Relaxed structures from a DFT study of AlCl3 adsorbed on bare bixbyite Y2O3(111)

They can include metastable forms and reference structures, such as a clean host or a free molecule. Learned potentials proposed many of the starting structures, and made any amorphous part.

A slab (AlCl3O72Y48), relaxed in r2SCAN+rVV10 with the first 40 atoms held:
124
Lattice="14.9658 0 0 -7.4829 12.9608 0 0 0 29" pbc="T T F"
O -0.028 6.558 5
O -1.793 9.699 5
O 1.81 9.658 5.001
O 3.585 6.307 5.317
O -3.818 6.697 5.316
O 0.222 12.912 5.317
O 9.199 3.11 5.449
O 7.665 6.412 5.45
O 10.955 0.029 5.457
O 5.573 3.434 5.451
O 2.027 3.454 5.459
O 9.457 9.473 5.458
Y 7.277 2.026 5.811
Y 9.565 5.29 5.811
Y 5.596 5.64 5.811
Y -0.003 8.639 5.75
Y -1.866 5.791 5.893
Y 3.393 8.45 5.894
Y -1.538 11.675 5.894
Y 11.103 2.109 6.04
Y 3.754 2.286 6.041
Y 1.62 5.535 6.039
Y 7.582 8.562 6.041
Y -3.504 8.785 6.039
Y 1.873 11.597 6.039
Y 0.318 2.337 6.259
Y -5.621 11.512 6.259
Y 5.294 12.068 6.259
O 1.976 0.774 6.368
O 13.301 1.325 6.368
O 7.161 10.857 6.368
O 5.379 0.816 6.641
O 11.563 4.25 6.64
O 5.496 7.889 6.642
O -0.355 4.382 6.806
O 3.86 10.463 6.805
O -3.515 11.072 6.805
O -1.696 7.598 7.076
O 1.743 7.694 7.076
O -0.058 10.624 7.076
O 7.549 2.278 7.979
O 5.68 5.27 7.976
O 9.205 5.397 7.977
O 10.997 1.899 8.215
O 3.625 2.48 8.214
O 7.819 8.575 8.211
O 0.286 2.117 8.442
O 2.009 5.121 8.359
O -4.046 8.647 8.359
O -5.803 11.649 8.44
O 2.03 12.135 8.355
O 5.508 12.164 8.441
Y 2.134 0.875 8.838
Y 5.574 1.333 8.81
Y 13.132 1.415 8.826
Y 11.003 4.161 8.813
Y 5.849 7.456 8.809
Y 7.173 10.669 8.838
Y 0 4.333 9.02
Y 7.473 4.314 9.018
Y -3.743 10.789 9.026
Y 3.735 10.804 9.016
Y 9.104 1.175 9.225
Y 3.949 4.473 9.225
Y 1.843 7.233 9.194
Y 9.377 7.295 9.206
Y -2.131 7.747 9.208
Y 0.298 10.922 9.205
O -0.27 6.527 9.584
O 1.978 9.454 9.591
O -1.691 9.94 9.615
O -2.016 3.519 9.696
O 5.443 9.467 9.674
O -3.446 12.938 9.68
O 7.14 0.06 9.821
O 11.328 6.145 9.835
O 3.979 6.728 9.821
O 9.273 3.352 10.047
O 5.746 3.233 10.057
O 7.404 6.355 10.051
O 13.212 0.956 10.962
O 1.684 1.053 10.962
O 7.542 10.968 10.965
O -3.977 10.503 11.242
O 3.615 11.143 11.229
O 0.289 4.278 11.27
O 9.46 0.743 11.399
O 3.37 4.383 11.39
O 9.565 7.829 11.377
O 1.683 7.328 11.585
O -1.955 7.805 11.606
O 0.304 10.726 11.666
Y -0.243 6.35 11.793
Y 2.184 9.537 11.776
Y -1.873 10.052 11.806
Y 7.372 0.06 11.996
Y -1.621 3.054 11.972
Y 11.126 6.444 12.002
Y 3.85 6.524 11.996
Y 5.601 9.997 11.99
Y -3.986 12.809 11.995
Y 11.558 0.186 12.148
Y 1.853 2.852 12.162
Y 9.349 2.994 12.213
Y 5.385 3.337 12.225
Y 7.658 6.603 12.221
Y 9.015 9.92 12.172
Y 7.482 12.947 12.283
O 9.378 5.2 12.522
O 7.281 2.217 12.571
O 5.751 5.515 12.571
O 4.003 8.604 12.561
O -1.986 12.109 12.559
O 3.797 1.937 12.718
O 11.377 2.356 12.684
O 7.245 8.678 12.704
O -2.04 5.185 12.871
O -0.002 2.07 13.018
O -5.698 11.904 13.032
O 5.663 11.939 13.022
Al -1.942 5.63 14.542
Cl 0.045 6.608 14.632
Cl -3.423 7.269 14.726
Cl -2.175 4.167 16.015

A slab (AlCl3O72Y48), relaxed in r2SCAN+rVV10 with the first 40 atoms held:
124
Lattice="14.9658 0 0 -7.4829 12.9608 0 0 0 29" pbc="T T F"
O -0.028 6.558 5
O -1.793 9.699 5
O 1.81 9.658 5.001
O 3.585 6.307 5.317
O -3.818 6.697 5.316
O 0.222 12.912 5.317
O 9.199 3.11 5.449
O 7.665 6.412 5.45
O 10.955 0.029 5.457
O 5.573 3.434 5.451
O 2.027 3.454 5.459
O 9.457 9.473 5.458
Y 7.277 2.026 5.811
Y 9.565 5.29 5.811
Y 5.596 5.64 5.811
Y -0.003 8.639 5.75
Y -1.866 5.791 5.893
Y 3.393 8.45 5.894
Y -1.538 11.675 5.894
Y 11.103 2.109 6.04
Y 3.754 2.286 6.041
Y 1.62 5.535 6.039
Y 7.582 8.562 6.041
Y -3.504 8.785 6.039
Y 1.873 11.597 6.039
Y 0.318 2.337 6.259
Y -5.621 11.512 6.259
Y 5.294 12.068 6.259
O 1.976 0.774 6.368
O 13.301 1.325 6.368
O 7.161 10.857 6.368
O 5.379 0.816 6.641
O 11.563 4.25 6.64
O 5.496 7.889 6.642
O -0.355 4.382 6.806
O 3.86 10.463 6.805
O -3.515 11.072 6.805
O -1.696 7.598 7.076
O 1.743 7.694 7.076
O -0.058 10.624 7.076
O 7.551 2.279 7.975
O 5.688 5.281 7.972
O 9.21 5.405 7.973
O 10.994 1.894 8.211
O 3.62 2.482 8.216
O 7.821 8.581 8.213
O 0.282 2.106 8.433
O 2.006 5.128 8.354
O -4.036 8.657 8.363
O -5.802 11.655 8.445
O 2.034 12.133 8.357
O 5.504 12.157 8.441
Y 5.573 1.34 8.812
Y 13.135 1.407 8.819
Y 11.001 4.165 8.802
Y 5.849 7.458 8.816
Y 7.173 10.67 8.83
Y 2.124 0.883 8.855
Y -0.004 4.325 9.008
Y 7.483 4.322 9.008
Y -3.737 10.795 9.022
Y 3.736 10.793 9.015
Y 9.104 1.178 9.222
Y 3.959 4.489 9.199
Y 1.825 7.225 9.214
Y 9.39 7.304 9.218
Y -2.118 7.747 9.215
Y 0.306 10.928 9.202
O -0.286 6.503 9.634
O 1.975 9.448 9.591
O -1.681 9.939 9.606
O 12.936 3.5 9.659
O 5.454 9.47 9.681
O -3.457 12.952 9.691
O 7.135 0.062 9.819
O 11.334 6.157 9.816
O 3.968 6.739 9.83
O 5.764 3.243 10.04
O 9.277 3.362 10.046
O 7.413 6.358 10.046
O 13.264 0.958 10.969
O 1.647 1.086 10.998
O 7.542 10.996 10.965
O 0.318 4.169 11.197
O -3.967 10.523 11.235
O 3.626 11.134 11.228
O 3.411 4.383 11.346
O 9.466 0.737 11.385
O 9.582 7.833 11.381
O 1.668 7.326 11.622
O -1.946 7.846 11.699
O 0.319 10.743 11.663
Y -0.279 6.242 11.849
Y 2.181 9.525 11.774
Y -1.857 10.072 11.789
Y -1.685 3.12 11.909
Y 7.381 0.07 11.995
Y 11.208 6.372 11.99
Y 3.828 6.519 12.024
Y 5.601 9.993 11.994
Y -3.973 12.819 11.999
Y 11.571 0.182 12.124
Y 1.952 2.94 12.13
Y 9.025 9.916 12.142
Y 9.362 3.007 12.213
Y 5.432 3.359 12.209
Y 7.679 6.614 12.214
Y 7.499 12.918 12.253
O -2.064 5.152 12.486
O 7.306 2.226 12.569
O 9.384 5.21 12.56
O 5.76 5.535 12.561
O 4.008 8.604 12.565
O -1.978 12.121 12.572
O 3.848 1.95 12.654
O 11.375 2.327 12.65
O 7.259 8.693 12.702
O -5.699 11.902 13.022
O 5.685 11.953 13.02
O 0.005 2.127 13.252
Cl 1.234 4.811 14.237
Al 0.122 2.833 14.833
Cl -1.73 3.416 15.648
Cl 1.514 1.854 16.072

A slab (AlCl3O72Y48), relaxed in r2SCAN+rVV10 with the first 40 atoms held:
124
Lattice="14.9658 0 0 -7.4829 12.9608 0 0 0 29" pbc="T T F"
O -0.028 6.558 5
O -1.793 9.699 5
O 1.81 9.658 5.001
O 3.585 6.307 5.317
O -3.818 6.697 5.316
O 0.222 12.912 5.317
O 9.199 3.11 5.449
O 7.665 6.412 5.45
O 10.955 0.029 5.457
O 5.573 3.434 5.451
O 2.027 3.454 5.459
O 9.457 9.473 5.458
Y 7.277 2.026 5.811
Y 9.565 5.29 5.811
Y 5.596 5.64 5.811
Y -0.003 8.639 5.75
Y -1.866 5.791 5.893
Y 3.393 8.45 5.894
Y -1.538 11.675 5.894
Y 11.103 2.109 6.04
Y 3.754 2.286 6.041
Y 1.62 5.535 6.039
Y 7.582 8.562 6.041
Y -3.504 8.785 6.039
Y 1.873 11.597 6.039
Y 0.318 2.337 6.259
Y -5.621 11.512 6.259
Y 5.294 12.068 6.259
O 1.976 0.774 6.368
O 13.301 1.325 6.368
O 7.161 10.857 6.368
O 5.379 0.816 6.641
O 11.563 4.25 6.64
O 5.496 7.889 6.642
O -0.355 4.382 6.806
O 3.86 10.463 6.805
O -3.515 11.072 6.805
O -1.696 7.598 7.076
O 1.743 7.694 7.076
O -0.058 10.624 7.076
O 7.533 2.297 7.975
O 5.659 5.269 7.988
O 9.209 5.412 7.972
O 11.008 1.908 8.204
O 3.633 2.486 8.215
O 7.82 8.566 8.208
O -4.048 8.649 8.347
O 2.023 12.131 8.342
O 0.287 2.106 8.444
O 2.01 5.135 8.384
O -5.801 11.653 8.437
O 5.505 12.155 8.435
Y 2.135 0.897 8.785
Y 5.608 1.342 8.828
Y 11.028 4.172 8.802
Y 5.843 7.449 8.812
Y 7.156 10.661 8.816
Y 13.118 1.399 8.87
Y 0.011 4.319 9.029
Y 7.481 4.323 9.023
Y -3.746 10.772 8.983
Y 3.722 10.799 9.026
Y 9.118 1.19 9.186
Y 1.836 7.264 9.23
Y 9.382 7.295 9.216
Y -2.13 7.755 9.195
Y 0.293 10.93 9.212
Y 3.947 4.466 9.266
O -0.283 6.532 9.62
O -1.722 9.934 9.607
O -3.45 12.924 9.632
O -2 3.516 9.69
O 1.964 9.465 9.658
O 5.441 9.452 9.654
O 7.16 0.061 9.848
O 11.347 6.168 9.822
O 3.958 6.712 9.861
O 9.303 3.398 10.013
O 5.738 3.25 10.074
O 7.415 6.364 10.053
O 1.761 1.12 10.95
O 7.536 10.963 10.93
O 13.186 0.94 10.992
O 3.657 11.139 11.207
O 9.55 0.801 11.282
O 0.401 4.252 11.259
O -3.932 10.578 11.257
O 9.602 7.858 11.378
O 3.446 4.304 11.505
O 0.181 10.732 11.569
O 1.661 7.343 11.716
O -1.963 7.912 11.689
Y -0.3 6.309 11.795
Y -1.869 10.066 11.789
Y -4.106 12.758 11.806
Y 2.183 9.646 11.902
Y -1.652 3.089 11.999
Y 11.215 6.372 11.996
Y 3.833 6.548 12.03
Y 5.599 10.002 11.973
Y 7.614 0.054 12.05
Y 8.988 9.915 12.144
Y 1.837 2.858 12.22
Y 9.411 3.025 12.173
Y 7.698 6.625 12.217
Y 14.899 0.001 12.259
Y 11.489 0.138 12.284
O 7.36 2.233 12.346
Y 5.484 3.4 12.272
O -2.028 5.198 12.544
O 9.406 5.23 12.55
O 5.79 5.542 12.559
O 4.009 8.616 12.553
O 11.384 2.336 12.734
O 7.26 8.69 12.709
O -5.73 11.923 12.925
O -1.999 12.525 12.872
O 3.891 1.761 12.973
O 0.013 2.076 13.035
O 5.699 11.909 13.031
Cl 1.954 11.847 13.896
Al 4.871 0.748 14.087
Cl 6.068 2.259 15.087
Cl -3.655 12.595 15.564
